Relaxed structures: CuGa3As2Te2

In CuGa3As2Te2, every As atom was replaced by Sb or Bi. Each began in the structure of CuGa3As2Te2, and the atoms and the lattice relaxed within its symmetry.

CuGa3As2Te2 (P-4m2), relaxed in LDA (GPAW):
{"group": "P-4m2", "cell": {"a": 4.078, "c": 11.573}, "sites": [["As", "2g", 0, 0.5, 0.381], ["Cu", "1a", 0, 0, 0], ["Ga", "1d", 0, 0, 0.5], ["Ga", "2f", 0.5, 0.5, 0.2629], ["Te", "2g", 0, 0.5, 0.8773]]}

CuGa3As2Te2 (P-4m2), relaxed in r2SCAN+rVV10 (our DFT code):
{"group": "P-4m2", "cell": {"a": 4.102, "c": 11.713}, "sites": [["As", "2g", 0, 0.5, 0.3822], ["Cu", "1a", 0, 0, 0], ["Ga", "1d", 0, 0, 0.5], ["Ga", "2f", 0.5, 0.5, 0.2654], ["Te", "2g", 0, 0.5, 0.8741]]}

CuGa3Sb2Te2 (P-4m2), relaxed in PBEsol (our DFT code):
{"group": "P-4m2", "cell": {"a": 4.294, "c": 12.026}, "sites": [["Cu", "1a", 0, 0, 0], ["Ga", "1d", 0, 0, 0.5], ["Ga", "2f", 0.5, 0.5, 0.2455], ["Sb", "2g", 0, 0.5, 0.3723], ["Te", "2g", 0, 0.5, 0.8867]]}

CuGa3Sb2Te2 (P-4m2), relaxed in r2SCAN+rVV10 (our DFT code):
{"group": "P-4m2", "cell": {"a": 4.287, "c": 12.055}, "sites": [["Cu", "1a", 0, 0, 0], ["Ga", "1d", 0, 0, 0.5], ["Ga", "2f", 0.5, 0.5, 0.2468], ["Sb", "2g", 0, 0.5, 0.3728], ["Te", "2g", 0, 0.5, 0.8847]]}

CuGa3Bi2Te2 (P-4m2), relaxed in PBEsol (our DFT code):
{"group": "P-4m2", "cell": {"a": 4.384, "c": 12.171}, "sites": [["Bi", "2g", 0, 0.5, 0.3682], ["Cu", "1a", 0, 0, 0], ["Ga", "1d", 0, 0, 0.5], ["Ga", "2f", 0.5, 0.5, 0.237], ["Te", "2g", 0, 0.5, 0.892]]}

CuGa3Bi2Te2 (P-4m2), relaxed in LDA (GPAW):
{"group": "P-4m2", "cell": {"a": 4.33, "c": 12.029}, "sites": [["Bi", "2g", 0, 0.5, 0.3682], ["Cu", "1a", 0, 0, 0], ["Ga", "1d", 0, 0, 0.5], ["Ga", "2f", 0.5, 0.5, 0.2373], ["Te", "2g", 0, 0.5, 0.8922]]}

CuGa3Bi2Te2 (P-4m2), relaxed in r2SCAN+rVV10 (our DFT code):
{"group": "P-4m2", "cell": {"a": 4.376, "c": 12.217}, "sites": [["Bi", "2g", 0, 0.5, 0.3688], ["Cu", "1a", 0, 0, 0], ["Ga", "1d", 0, 0, 0.5], ["Ga", "2f", 0.5, 0.5, 0.2383], ["Te", "2g", 0, 0.5, 0.8898]]}

CuGa3Sb2Te2 (P-4m2), held on the lattice of CuGa3As2Te2, relaxed in r2SCAN (our DFT code):
{"group": "P-4m2", "cell": {"a": 4.12, "c": 11.767}, "sites": [["Cu", "1a", 0, 0, 0], ["Ga", "1d", 0, 0, 0.5], ["Ga", "2f", 0.5, 0.5, 0.2466], ["Sb", "2g", 0, 0.5, 0.3729], ["Te", "2g", 0, 0.5, 0.8846]]}

CuGa3Sb2Te2 (P-4m2), held on the lattice of CuGa3As2Te2, relaxed in PBEsol (our DFT code):
{"group": "P-4m2", "cell": {"a": 4.111, "c": 11.691}, "sites": [["Cu", "1a", 0, 0, 0], ["Ga", "1d", 0, 0, 0.5], ["Ga", "2f", 0.5, 0.5, 0.2458], ["Sb", "2g", 0, 0.5, 0.3724], ["Te", "2g", 0, 0.5, 0.8861]]}

CuGa3Sb2Te2 (P-4m2), held on the lattice of CuGa3As2Te2, relaxed in r2SCAN+rVV10 (our DFT code):
{"group": "P-4m2", "cell": {"a": 4.102, "c": 11.713}, "sites": [["Cu", "1a", 0, 0, 0], ["Ga", "1d", 0, 0, 0.5], ["Ga", "2f", 0.5, 0.5, 0.2464], ["Sb", "2g", 0, 0.5, 0.3728], ["Te", "2g", 0, 0.5, 0.8848]]}
